Relaxed crystal structures

LuBO3 (Cm), relaxed in r2SCAN:
{"group": "Cm", "cell": {"a": 6.371, "b": 11.104, "c": 4.874, "beta": 115.94}, "sites": [["Lu", "2a", 0.833, 0, 0.5], ["Lu", "4b", 0.3381, 0.1676, 0.5194], ["B", "2a", 0.25, 0, 0.0219], ["B", "4b", 0.8819, 0.1223, 0.0216], ["O", "2a", 0.781, 0, 0.0074], ["O", "4b", 0.1175, 0.1094, 0.0296], ["O", "2a", 0.4622, 0, 0.3047], ["O", "2a", 0.2639, 0, 0.7307], ["O", "4b", 0.9177, 0.1729, 0.3132], ["O", "4b", 0.7321, 0.1833, 0.7444]]}
